Relaxed structures from a DFT study of an N dangling bond (backed by three Ga) near the interface of Si3N4 on the polar faces of GaN

They can include metastable forms and reference structures, such as a clean host or a free molecule. Learned potentials proposed many of the starting structures, and made any amorphous part.

A periodic cell (Ga75H20N146Si50, net moment 1 μB), relaxed in HSE06:
291
Lattice="11.4786 0 0 -0.4415 11.4701 0 -0.2932 -0.2245 23.9293" pbc="T T T"
H 7.262 10.335 0.01
N 10.168 1.23 0.441
N 0.047 6.625 0.535
N 9.19 4.392 0.684
N 6.997 1.965 0.815
N 3.842 2.714 0.835
N 0.767 3.566 0.832
N 6.133 4.976 0.758
N 2.174 8.857 0.832
N 10.553 9.643 0.775
N 4.308 11.089 0.775
N 1.693 0.435 0.856
N 3.064 5.774 0.88
N 5.266 8.075 0.878
N 8.338 7.335 1.04
N 7.425 10.413 1
Ga 8.745 2.49 1.251
Ga 10.164 7.845 1.313
Ga 9.241 10.97 1.315
Ga 6.532 0.271 1.448
Ga 0.409 1.681 1.358
Ga 5.692 3.17 1.407
Ga 10.956 4.873 1.413
Ga 4.761 6.26 1.413
Ga 1.792 7.029 1.365
Ga 0.851 10.185 1.389
Ga 3.381 0.903 1.453
Ga 2.587 4.082 1.464
Ga 7.846 5.528 1.455
Ga 7.005 8.618 1.503
Ga 3.924 9.337 1.488
N 0.359 1.741 3.336
N 8.802 2.5 3.269
N 10.972 4.83 3.334
N 1.697 7.088 3.35
N 10.116 7.847 3.296
N 9.226 10.936 3.294
N 6.537 0.193 3.4
N 3.48 0.946 3.404
N 5.656 3.258 3.368
N 2.574 3.999 3.407
N 7.878 5.538 3.38
N 4.821 6.314 3.382
N 7.007 8.611 3.43
N 3.915 9.362 3.406
N 0.821 10.121 3.362
Ga 1.687 0.45 3.983
Ga 10.096 1.233 3.991
Ga 7.016 1.993 3.954
Ga 3.905 2.731 4.028
Ga 0.807 3.508 3.996
Ga 9.219 4.261 3.981
Ga 6.103 5.025 4.021
Ga 3.029 5.804 3.978
Ga -0.048 6.599 4.01
Ga 8.355 7.335 3.994
Ga 5.239 8.082 4.045
Ga 2.128 8.859 4.019
Ga 10.536 9.645 3.97
Ga 7.46 10.421 3.994
Ga 4.348 11.154 4.054
N 7.011 1.984 5.928
N 9.219 4.271 5.932
N 3.025 5.803 5.944
N 8.346 7.342 5.942
N 10.532 9.644 5.931
N 7.457 10.409 5.949
N 1.691 0.455 5.958
N 10.096 1.22 5.954
N 3.905 2.74 5.978
N 0.812 3.508 5.952
N 6.118 5.029 5.961
N -0.064 6.58 5.957
N 5.232 8.093 5.982
N 2.134 8.872 5.967
N 4.346 11.156 5.997
Ga 6.564 0.204 6.593
Ga 3.449 0.962 6.619
Ga 0.383 1.729 6.62
Ga 8.765 2.489 6.583
Ga 5.677 3.24 6.59
Ga 2.58 4.022 6.597
Ga 10.983 4.786 6.589
Ga 7.888 5.552 6.558
Ga 4.787 6.298 6.595
Ga 1.715 7.082 6.59
Ga 10.104 7.874 6.594
Ga 7.009 8.62 6.571
Ga 3.9 9.367 6.608
Ga 0.812 10.148 6.616
Ga 9.218 10.907 6.605
N 8.761 2.494 8.536
N 5.67 3.234 8.542
N 10.994 4.788 8.541
N 7.882 5.563 8.497
N 4.79 6.286 8.543
N 1.718 7.085 8.533
N 10.11 7.9 8.546
N 6.999 8.623 8.516
N 3.895 9.352 8.549
N 6.551 0.191 8.557
N 3.449 0.963 8.575
N 0.391 1.725 8.594
N 2.58 4.017 8.556
N 0.818 10.144 8.588
N 9.216 10.905 8.567
Ga 9.207 4.298 9.126
Ga -0.053 6.598 9.138
Ga 8.336 7.351 9.12
Ga 5.237 8.078 9.139
Ga 10.088 1.224 9.191
Ga 6.995 1.975 9.186
Ga 3.899 2.748 9.214
Ga 0.835 3.512 9.238
Ga 6.13 5.014 9.154
Ga 3.015 5.798 9.198
Ga 2.136 8.856 9.219
Ga 7.445 10.393 9.186
Ga 4.322 11.137 9.174
Ga 1.708 0.438 9.278
Ga 10.547 9.675 9.28
N 8.345 7.373 11.035
N 10.064 1.24 11.132
N 9.2 4.336 11.052
N 6.143 4.98 11.107
N 3.006 5.8 11.145
N -0.06 6.631 11.058
N 5.248 8.041 11.077
N 4.282 11.086 11.111
N 6.994 1.958 11.154
N 3.897 2.754 11.169
N 0.83 3.527 11.234
N 2.146 8.829 11.178
N 7.43 10.389 11.158
N 1.718 0.422 11.258
N 10.554 9.737 11.316
Ga 6.478 0.153 11.717
Ga 8.775 2.561 11.697
Ga 10.962 4.864 11.653
Ga 7.873 5.618 11.716
Ga 4.8 6.245 11.707
Ga 10.091 7.892 11.734
Ga 6.999 8.581 11.706
Ga 3.932 9.275 11.747
Ga 0.355 1.709 11.843
Ga 5.667 3.213 11.773
Ga 1.674 7.049 11.818
Ga 3.491 0.958 11.857
Ga 2.606 4.05 11.922
Ga 9.129 10.997 11.861
Ga 0.929 10.101 12.006
H 3.743 1.107 13.441
H 0.215 1.519 13.387
N 8.947 2.945 13.55
N 6.109 0.006 13.552
N 10.797 5.192 13.588
N 8.086 5.766 13.632
N 5.016 6.087 13.603
N 9.992 7.808 13.632
N 6.981 8.268 13.596
N 1.394 7.126 13.742
N 4.055 8.668 13.742
N 2.946 4.273 13.802
N 9.026 -0.005 13.94
N 5.574 3.123 13.872
H -0.016 4.53 14.011
N 1.563 9.809 13.962
H 6.544 3.377 14.091
Si 9.156 4.566 14.079
H 4.263 9.601 14.126
Si 8.398 7.406 14.154
Si 5.493 7.596 14.195
Si -0.224 6.83 14.269
Si 4.55 4.637 14.361
H 0.454 2.651 14.47
Si 2.379 8.332 14.483
H 9.323 10.97 14.489
Si 5.609 1.331 14.585
Si 6.961 11.176 14.624
Si 8.842 1.712 14.715
N 0.555 3.395 15.162
N 7.262 1.37 15.288
Si 2.175 3.908 15.275
Si 0.896 10.59 15.259
N 1.523 0.796 15.512
N 9.207 4.318 15.745
N 10.673 10.641 15.684
N 3.366 2.738 15.848
N 4.66 0.463 15.903
N 10.105 1.832 15.91
N 5.692 7.642 15.906
N 8.465 7.848 15.862
N 6.589 10.168 15.929
N -0.397 6.78 16.019
N 4.698 4.826 16.091
Si 10.615 3.456 16.177
N 2.804 8.037 16.172
Si -0.097 0.798 16.285
Si 3.023 1.175 16.279
H 9.039 5.103 16.359
N 1.944 5.251 16.409
Si 7.035 8.581 16.442
Si 9.801 7.576 16.907
Si 4.376 7.924 16.901
N 1.286 10.02 16.898
Si 5.273 10.862 16.918
Si 4.53 3.335 16.984
H 6.41 2.044 17.065
Si 3.441 5.39 17.207
Si 0.487 5.748 17.161
Si -0.365 10.192 17.305
N 4.245 9.574 17.521
N 11.064 4.212 17.618
Si 2.511 9.159 17.599
N 5.684 2.348 17.718
N 2.591 1.352 17.925
H 6.805 6.061 17.875
N 10.3 8.908 17.946
N -0.143 0.31 18.006
N 9.397 6.432 18.105
N 4.061 6.695 18.102
N 6.844 0.115 18.175
N 3.499 3.999 18.205
N 7.084 8.763 18.157
H 2.045 0.612 18.337
N 0.597 6.745 18.594
H 8.741 2.142 18.68
Si 7.93 5.998 18.823
Si 2.676 2.724 18.939
Si 7.368 10.357 18.879
N 9.652 2.208 19.122
Si 10.061 3.891 19.056
Si 5.9 1.273 19.151
N 8.357 4.427 19.349
N 2.112 8.842 19.333
Si 10.366 0.683 19.421
Si 10.563 6.517 19.392
N 8.978 10.672 19.5
Si 10.103 9.292 19.648
Si 6.506 8.121 19.727
Si 4.278 6.275 19.823
Si 1.604 7.262 19.935
N 4.979 -0.073 19.952
N 1.305 3.028 19.967
N 3.821 2.285 20.117
N 10.931 4.976 20.084
N 5.429 4.9 20.179
N 2.566 5.858 20.268
N 7.498 6.862 20.276
N 9.885 7.774 20.34
N 4.896 7.923 20.27
N 6.644 9.751 20.32
N 6.399 2.475 20.363
Si 7.112 4.039 20.442
N 2.141 0.316 20.502
Si 1.129 4.655 20.611
N -0.024 9.886 20.588
Si 1.72 10.06 20.573
Si 3.775 0.725 20.799
Si 4.897 3.36 20.755
Si 4.785 9.738 20.8
N 10.994 0.933 21.137
Si 1.135 1.598 21.051
H -0.38 10.699 21.104
N 0.698 7.357 21.547
Si 8.684 7.377 21.515
H 0.152 8.216 21.498
N 3.142 9.885 21.667
Si 7.264 10.102 21.917
N 8.368 0.291 22.145
N 7.367 4.295 22.177
N 0.781 4.825 22.32
N 8.21 8.767 22.345
N 4.519 3.627 22.412
N 9.548 6.024 22.38
N 5.532 10.151 22.398
H 7.564 0.843 22.458
N 4.075 0.935 22.473
Si 9.81 1.258 22.502
N 1.679 2.298 22.536
N 10.127 3.031 22.523
H 5.488 6.112 22.562
Si -0.16 6.228 22.642
Si 8.972 4.392 22.841
Si 5.788 4.716 22.936
Si 3.429 2.402 23.043
Si 0.383 3.349 23.04
Si 4.055 10.827 22.954
H 1.935 8.633 23.742
H 10.185 9.413 23.686
H 4.996 7.894 23.789

A periodic cell (Ga75H20N146Si50, charge -1), relaxed in HSE06:
291
Lattice="11.4786 0 0 -0.4415 11.4701 0 -0.2932 -0.2245 23.9293" pbc="T T T"
H 7.295 10.249 0.013
N 10.163 1.226 0.437
N 0.04 6.622 0.536
N 9.186 4.389 0.693
N 6.995 1.953 0.825
N 3.84 2.707 0.842
N 0.765 3.563 0.837
N 6.13 4.963 0.779
N 2.171 8.852 0.843
N 10.54 9.622 0.789
N 4.305 11.083 0.774
N 1.686 0.421 0.866
N 3.058 5.771 0.899
N 8.306 7.306 0.939
N 5.262 8.067 0.9
N 7.425 10.381 1.004
Ga 8.74 2.499 1.251
Ga 10.051 7.812 1.299
Ga 9.233 10.951 1.313
Ga 6.545 0.245 1.437
Ga 0.403 1.674 1.355
Ga 5.697 3.166 1.417
Ga 10.947 4.878 1.415
Ga 4.762 6.255 1.423
Ga 1.775 7.025 1.37
Ga 0.831 10.165 1.391
Ga 3.377 0.892 1.453
Ga 2.583 4.078 1.471
Ga 7.86 5.597 1.459
Ga 7.059 8.54 1.499
Ga 3.929 9.325 1.491
N 0.356 1.735 3.339
N 8.802 2.491 3.275
N 10.97 4.824 3.341
N 10.122 7.843 3.321
N 9.223 10.93 3.3
N 6.536 0.185 3.398
N 3.477 0.938 3.408
N 5.651 3.246 3.38
N 2.57 3.99 3.416
N 7.87 5.51 3.41
N 4.818 6.305 3.397
N 1.695 7.081 3.361
N 3.909 9.357 3.414
N 0.817 10.117 3.369
N 6.995 8.609 3.453
Ga 7.016 1.983 3.949
Ga 1.682 0.442 3.978
Ga 10.092 1.223 3.988
Ga 3.902 2.723 4.029
Ga 0.8 3.504 3.995
Ga 9.211 4.256 3.983
Ga 6.107 5.016 4.025
Ga 3.027 5.799 3.977
Ga -0.056 6.6 4.011
Ga 8.352 7.323 3.962
Ga 5.241 8.078 4.046
Ga 2.124 8.854 4.018
Ga 10.53 9.628 3.968
Ga 7.455 10.404 3.989
Ga 4.349 11.146 4.049
N 7.009 1.978 5.932
N 9.22 4.262 5.944
N 8.343 7.335 5.942
N 10.53 9.641 5.94
N 1.689 0.45 5.961
N 10.095 1.215 5.959
N 3.902 2.733 5.984
N 0.81 3.502 5.957
N 6.112 5.021 5.974
N 3.021 5.796 5.951
N -0.064 6.572 5.968
N 5.226 8.087 5.992
N 2.131 8.867 5.973
N 7.456 10.406 5.956
N 4.344 11.151 6
Ga 7.887 5.549 6.549
Ga 6.563 0.198 6.59
Ga 3.447 0.955 6.617
Ga 0.381 1.723 6.618
Ga 8.764 2.484 6.582
Ga 5.675 3.234 6.589
Ga 2.578 4.016 6.595
Ga 10.981 4.781 6.589
Ga 4.784 6.293 6.594
Ga 1.711 7.077 6.589
Ga 10.097 7.867 6.585
Ga 7.009 8.612 6.559
Ga 3.897 9.361 6.606
Ga 0.808 10.143 6.613
Ga 9.215 10.901 6.603
N 8.759 2.49 8.541
N 5.668 3.229 8.547
N 10.993 4.784 8.548
N 7.881 5.559 8.498
N 4.788 6.283 8.549
N 1.717 7.082 8.538
N 10.108 7.897 8.547
N 6.997 8.62 8.516
N 6.549 0.188 8.56
N 3.447 0.959 8.578
N 0.389 1.722 8.597
N 2.578 4.013 8.56
N 3.893 9.351 8.552
N 0.817 10.142 8.591
N 9.214 10.903 8.572
Ga 9.204 4.295 9.123
Ga -0.055 6.596 9.134
Ga 8.334 7.348 9.114
Ga 5.236 8.076 9.134
Ga 10.087 1.221 9.19
Ga 6.994 1.972 9.185
Ga 3.897 2.744 9.212
Ga 0.834 3.509 9.237
Ga 6.13 5.012 9.15
Ga 3.014 5.795 9.197
Ga 2.134 8.853 9.217
Ga 7.443 10.389 9.182
Ga 4.321 11.134 9.172
Ga 1.706 0.435 9.276
Ga 10.545 9.67 9.275
N 8.344 7.372 11.034
N 10.064 1.239 11.134
N 9.199 4.336 11.053
N 6.142 4.979 11.108
N 3.005 5.8 11.147
N -0.06 6.631 11.059
N 5.247 8.041 11.076
N 4.281 11.086 11.113
N 6.993 1.957 11.157
N 3.896 2.753 11.171
N 0.829 3.525 11.238
N 2.145 8.829 11.18
N 7.429 10.389 11.159
N 1.717 0.422 11.26
N 10.553 9.736 11.317
Ga 6.477 0.152 11.717
Ga 8.774 2.561 11.696
Ga 10.961 4.864 11.651
Ga 7.873 5.618 11.714
Ga 4.799 6.246 11.704
Ga 10.089 7.891 11.732
Ga 6.999 8.579 11.703
Ga 3.931 9.274 11.744
Ga 0.354 1.708 11.844
Ga 5.666 3.213 11.77
Ga 1.673 7.048 11.817
Ga 3.49 0.957 11.857
Ga 2.605 4.05 11.921
Ga 9.129 10.995 11.857
Ga 0.927 10.1 12.005
H 3.741 1.108 13.441
H 0.214 1.519 13.388
N 8.949 2.948 13.549
N 6.11 0.011 13.553
N 10.797 5.196 13.588
N 8.085 5.768 13.632
N 5.016 6.091 13.603
N 9.99 7.81 13.631
N 6.981 8.269 13.595
N 1.394 7.13 13.742
N 4.055 8.67 13.742
N 2.946 4.277 13.8
N 9.027 -0.002 13.941
N 5.574 3.126 13.873
H -0.016 4.533 14.01
N 1.562 9.811 13.964
H 6.543 3.381 14.09
Si 9.156 4.569 14.079
H 4.262 9.604 14.125
Si 8.397 7.409 14.155
Si 5.493 7.6 14.195
Si -0.225 6.833 14.27
Si 4.549 4.642 14.36
H 0.457 2.654 14.469
Si 2.379 8.335 14.484
H 9.324 10.974 14.49
Si 5.61 1.336 14.587
Si 6.962 11.181 14.625
Si 8.844 1.715 14.714
N 0.556 3.399 15.16
N 7.264 1.375 15.286
Si 2.176 3.914 15.275
Si 0.896 10.593 15.262
N 1.526 0.8 15.513
N 9.207 4.321 15.744
N 10.674 10.646 15.686
N 3.366 2.743 15.846
N 4.661 0.469 15.903
N 10.109 1.836 15.906
N 5.692 7.648 15.906
N 8.466 7.851 15.862
N 6.59 10.173 15.928
N -0.397 6.785 16.019
N 4.697 4.833 16.089
Si 10.617 3.46 16.176
N 2.805 8.041 16.171
Si -0.095 0.803 16.288
Si 3.025 1.181 16.281
H 9.039 5.104 16.361
N 1.946 5.257 16.405
Si 7.037 8.586 16.445
Si 9.802 7.582 16.911
Si 4.377 7.93 16.902
N 1.286 10.022 16.899
Si 5.274 10.87 16.921
Si 4.529 3.343 16.983
H 6.413 2.056 17.067
Si 3.441 5.397 17.208
Si 0.489 5.753 17.161
Si -0.365 10.198 17.31
N 4.244 9.58 17.518
N 11.067 4.217 17.614
Si 2.511 9.162 17.603
N 5.684 2.36 17.715
N 2.595 1.359 17.925
H 6.812 6.074 17.894
N 10.297 8.916 17.946
N -0.138 0.32 18.006
N 9.402 6.433 18.106
N 4.063 6.702 18.101
N 6.839 0.128 18.169
N 3.497 4.005 18.201
N 7.087 8.772 18.156
H 2.054 0.617 18.342
N 0.606 6.752 18.588
H 8.721 2.156 18.729
Si 7.937 6.012 18.843
Si 2.683 2.729 18.944
Si 7.366 10.37 18.873
N 9.657 2.217 19.114
Si 10.065 3.898 19.057
Si 5.893 1.287 19.154
N 2.113 8.848 19.332
Si 10.367 0.692 19.424
N 8.364 4.439 19.362
Si 10.575 6.518 19.391
N 8.976 10.684 19.486
Si 6.514 8.137 19.736
Si 10.098 9.298 19.656
Si 4.286 6.284 19.827
N 4.976 -0.061 19.944
Si 1.608 7.267 19.941
N 1.315 3.031 19.97
N 3.837 2.29 20.111
N 10.949 4.978 20.073
N 5.432 4.908 20.176
N 2.573 5.864 20.266
N 7.51 6.884 20.29
N 9.903 7.772 20.332
N 4.901 7.933 20.266
N 6.633 9.775 20.309
N 6.405 2.486 20.362
N 2.143 0.325 20.5
Si 7.118 4.051 20.457
Si 1.137 4.659 20.617
N -0.023 9.898 20.582
Si 1.722 10.067 20.575
Si 3.777 0.732 20.803
Si 4.903 3.37 20.763
Si 4.791 9.753 20.799
N 10.995 0.942 21.136
Si 1.135 1.603 21.056
H -0.38 10.706 21.106
N 0.709 7.361 21.548
Si 8.708 7.408 21.529
H 0.156 8.215 21.499
N 3.146 9.895 21.661
Si 7.282 10.147 21.898
N 8.358 0.342 22.12
N 7.367 4.302 22.186
N 0.792 4.827 22.321
N 8.289 8.861 22.265
H 7.554 0.893 22.432
N 4.523 3.63 22.418
N 9.569 6.026 22.352
N 5.54 10.17 22.387
N 4.076 0.939 22.475
Si 9.807 1.277 22.508
N 1.68 2.3 22.539
N 10.131 3.045 22.524
H 5.479 6.107 22.574
Si -0.157 6.229 22.652
Si 8.973 4.416 22.857
Si 0.384 3.354 23.046
Si 5.793 4.72 22.965
Si 4.061 10.83 22.957
Si 3.432 2.405 23.052
H 10.159 9.393 23.699
H 5.005 7.875 23.812
H 1.93 8.625 23.752

A periodic cell (Ga75H20N146Si50, charge +1), relaxed in HSE06:
291
Lattice="11.4786 0 0 -0.4415 11.4701 0 -0.2932 -0.2245 23.9293" pbc="T T T"
H 7.236 10.339 0.011
N 10.168 1.232 0.439
N 0.04 6.63 0.527
N 9.189 4.397 0.681
N 6.997 1.964 0.804
N 3.844 2.716 0.834
N 0.765 3.569 0.832
N 6.133 4.98 0.754
N 2.174 8.859 0.828
N 10.553 9.647 0.772
N 4.306 11.09 0.775
N 1.692 0.44 0.884
N 3.057 5.776 0.902
N 8.331 7.354 0.932
N 5.265 8.078 0.876
N 7.424 10.411 0.997
Ga 8.739 2.498 1.257
Ga 10.124 7.846 1.299
Ga 9.238 10.971 1.314
Ga 0.396 1.69 1.366
Ga 5.7 3.175 1.408
Ga 10.951 4.878 1.413
Ga 7.856 5.578 1.426
Ga 4.773 6.266 1.409
Ga 1.776 7.041 1.371
Ga 0.846 10.175 1.393
Ga 6.535 0.273 1.453
Ga 3.394 0.907 1.462
Ga 2.582 4.069 1.47
Ga 7.026 8.6 1.49
Ga 3.927 9.337 1.491
N 0.358 1.744 3.336
N 8.8 2.504 3.267
N 10.971 4.833 3.33
N 1.696 7.09 3.347
N 10.114 7.852 3.29
N 9.224 10.94 3.289
N 6.535 0.197 3.399
N 3.479 0.949 3.405
N 5.657 3.26 3.365
N 2.573 4.002 3.406
N 7.878 5.547 3.365
N 4.814 6.315 3.374
N 7.005 8.614 3.424
N 3.913 9.365 3.406
N 0.82 10.124 3.358
Ga 1.685 0.453 3.989
Ga 10.092 1.236 3.992
Ga 7.016 1.996 3.959
Ga 3.907 2.735 4.03
Ga 0.803 3.512 3.999
Ga 9.214 4.268 3.974
Ga 6.106 5.029 4.011
Ga 3.027 5.807 3.983
Ga -0.053 6.604 4.007
Ga 8.354 7.34 3.986
Ga 5.24 8.086 4.041
Ga 2.129 8.863 4.021
Ga 10.531 9.648 3.968
Ga 7.459 10.423 3.992
Ga 4.349 11.155 4.057
N 7.01 1.986 5.927
N 9.217 4.275 5.925
N 3.024 5.805 5.944
N 8.346 7.345 5.936
N 10.531 9.648 5.927
N 7.457 10.411 5.946
N 1.69 0.457 5.958
N 10.095 1.223 5.952
N 3.904 2.743 5.977
N 0.811 3.511 5.951
N 6.118 5.034 5.953
N -0.064 6.584 5.953
N 5.233 8.094 5.977
N 2.134 8.874 5.966
N 4.346 11.158 5.997
Ga 6.564 0.206 6.594
Ga 3.449 0.963 6.621
Ga 0.382 1.731 6.622
Ga 8.765 2.493 6.582
Ga 5.677 3.244 6.589
Ga 2.579 4.024 6.599
Ga 10.98 4.79 6.586
Ga 7.888 5.557 6.555
Ga 4.788 6.3 6.594
Ga 1.714 7.085 6.591
Ga 10.102 7.878 6.592
Ga 7.01 8.622 6.568
Ga 3.899 9.368 6.607
Ga 0.811 10.149 6.617
Ga 9.217 10.909 6.604
N 8.761 2.496 8.535
N 5.669 3.236 8.541
N 10.993 4.79 8.539
N 7.882 5.564 8.495
N 4.79 6.287 8.542
N 1.718 7.085 8.533
N 10.11 7.901 8.544
N 6.999 8.624 8.514
N 3.895 9.353 8.548
N 6.552 0.192 8.556
N 3.449 0.964 8.576
N 0.391 1.727 8.593
N 2.579 4.018 8.557
N 0.818 10.146 8.588
N 9.216 10.907 8.566
Ga 9.206 4.299 9.125
Ga -0.054 6.6 9.137
Ga 8.336 7.352 9.119
Ga 5.238 8.079 9.138
Ga 10.088 1.226 9.19
Ga 6.996 1.976 9.184
Ga 3.899 2.749 9.212
Ga 0.834 3.514 9.236
Ga 6.131 5.016 9.153
Ga 3.015 5.799 9.197
Ga 2.136 8.857 9.218
Ga 7.446 10.394 9.184
Ga 4.323 11.138 9.172
Ga 1.708 0.44 9.278
Ga 10.547 9.676 9.278
N 8.345 7.373 11.036
N 10.066 1.24 11.133
N 9.2 4.336 11.052
N 6.144 4.98 11.107
N 3.007 5.8 11.149
N -0.06 6.631 11.059
N 5.249 8.04 11.078
N 4.283 11.086 11.11
N 6.995 1.957 11.154
N 3.898 2.754 11.172
N 0.831 3.528 11.235
N 2.146 8.828 11.178
N 7.432 10.388 11.156
N 1.72 0.424 11.261
N 10.555 9.736 11.315
Ga 6.48 0.151 11.714
Ga 8.776 2.56 11.697
Ga 10.961 4.864 11.652
Ga 7.875 5.618 11.714
Ga 4.802 6.245 11.704
Ga 10.091 7.892 11.734
Ga 7.001 8.581 11.705
Ga 3.933 9.274 11.743
Ga 0.355 1.71 11.844
Ga 5.67 3.212 11.767
Ga 1.673 7.049 11.816
Ga 3.494 0.956 11.856
Ga 2.606 4.048 11.914
Ga 9.13 10.997 11.856
Ga 0.928 10.101 12.001
H 3.761 1.109 13.444
H 0.217 1.527 13.39
N 6.112 -0.003 13.55
N 8.944 2.943 13.553
N 10.794 5.191 13.59
N 8.083 5.765 13.634
N 5.014 6.083 13.606
N 9.992 7.806 13.634
N 6.981 8.267 13.598
N 1.397 7.117 13.746
N 4.055 8.663 13.744
N 2.953 4.268 13.811
N 9.028 -0.008 13.941
N 5.577 3.119 13.877
H -0.019 4.526 14.009
N 1.56 9.801 13.964
H 6.548 3.369 14.092
Si 9.153 4.563 14.08
H 4.263 9.598 14.124
Si 8.397 7.405 14.155
Si 5.493 7.597 14.196
Si -0.225 6.826 14.27
Si 4.565 4.631 14.367
H 0.453 2.655 14.476
Si 2.381 8.328 14.483
H 9.324 10.966 14.486
Si 5.612 1.323 14.577
Si 6.964 11.169 14.623
Si 8.841 1.707 14.714
N 0.552 3.397 15.172
N 7.261 1.364 15.288
Si 2.167 3.917 15.287
Si 0.894 10.585 15.259
N 1.522 0.793 15.51
N 9.204 4.32 15.749
N 10.672 10.637 15.689
N 4.659 0.466 15.901
N 10.103 1.832 15.915
N 3.354 2.746 15.857
N 5.692 7.637 15.909
N 8.465 7.845 15.866
N 6.59 10.166 15.932
N -0.396 6.779 16.025
N 4.704 4.824 16.097
Si 10.609 3.456 16.183
N 2.805 8.034 16.175
Si -0.099 0.796 16.285
Si 3.023 1.171 16.273
H 9.032 5.107 16.358
N 1.945 5.255 16.419
Si 7.035 8.578 16.443
Si 9.801 7.576 16.909
Si 4.377 7.924 16.902
N 1.288 10.021 16.901
Si 5.274 10.862 16.916
Si 4.537 3.335 16.989
H 6.41 2.037 17.063
Si 3.445 5.391 17.211
Si 0.483 5.748 17.165
Si -0.362 10.19 17.308
N 4.246 9.574 17.522
N 11.06 4.214 17.627
Si 2.514 9.16 17.598
N 5.685 2.339 17.719
N 2.591 1.35 17.921
H 6.804 6.06 17.877
N -0.143 0.309 18.01
N 10.306 8.905 17.954
N 9.397 6.438 18.117
N 4.065 6.695 18.106
N 6.846 0.11 18.179
N 3.501 3.996 18.207
N 7.086 8.759 18.162
H 2.027 0.615 18.319
N 0.597 6.74 18.605
H 8.743 2.138 18.682
Si 7.929 5.993 18.824
Si 2.677 2.719 18.939
Si 7.372 10.354 18.88
N 9.651 2.206 19.131
Si 10.058 3.888 19.061
Si 5.901 1.267 19.153
N 2.115 8.84 19.334
Si 10.369 0.682 19.425
N 8.36 4.426 19.354
Si 10.563 6.525 19.402
N 8.979 10.671 19.511
Si 10.105 9.295 19.649
Si 6.506 8.12 19.727
Si 4.283 6.271 19.823
Si 1.611 7.261 19.938
N 4.982 -0.083 19.957
N 1.311 3.027 19.972
N 3.827 2.278 20.112
N 10.937 4.98 20.091
N 5.431 4.895 20.173
N 2.57 5.855 20.271
N 7.492 6.854 20.284
N 4.898 7.922 20.273
N 6.656 9.745 20.328
N 6.4 2.47 20.363
Si 7.114 4.031 20.443
N 9.869 7.78 20.352
N 2.143 0.313 20.5
Si 1.146 4.655 20.615
N -0.023 9.88 20.595
Si 1.721 10.057 20.573
Si 3.777 0.721 20.797
Si 4.898 3.357 20.753
Si 4.777 9.729 20.801
N 10.996 0.927 21.141
Si 1.135 1.593 21.053
H -0.378 10.694 21.11
Si 8.676 7.342 21.518
N 0.697 7.354 21.543
H 0.16 8.22 21.503
N 3.141 9.879 21.671
Si 7.244 10.122 21.923
N 8.366 0.29 22.156
N 7.368 4.292 22.174
N 0.79 4.821 22.323
N 4.516 3.628 22.409
N 9.56 6.006 22.365
N 8.207 8.759 22.355
N 5.528 10.145 22.4
H 7.572 0.838 22.507
N 4.074 0.932 22.472
Si 9.815 1.255 22.508
N 1.678 2.288 22.541
N 10.13 3.028 22.519
H 5.486 6.109 22.552
Si -0.149 6.227 22.645
Si 8.97 4.377 22.844
Si 5.789 4.717 22.935
Si 3.432 2.399 23.044
Si 0.384 3.344 23.041
Si 4.049 10.825 22.959
H 1.937 8.634 23.738
H 10.198 9.422 23.683
H 4.997 7.896 23.787
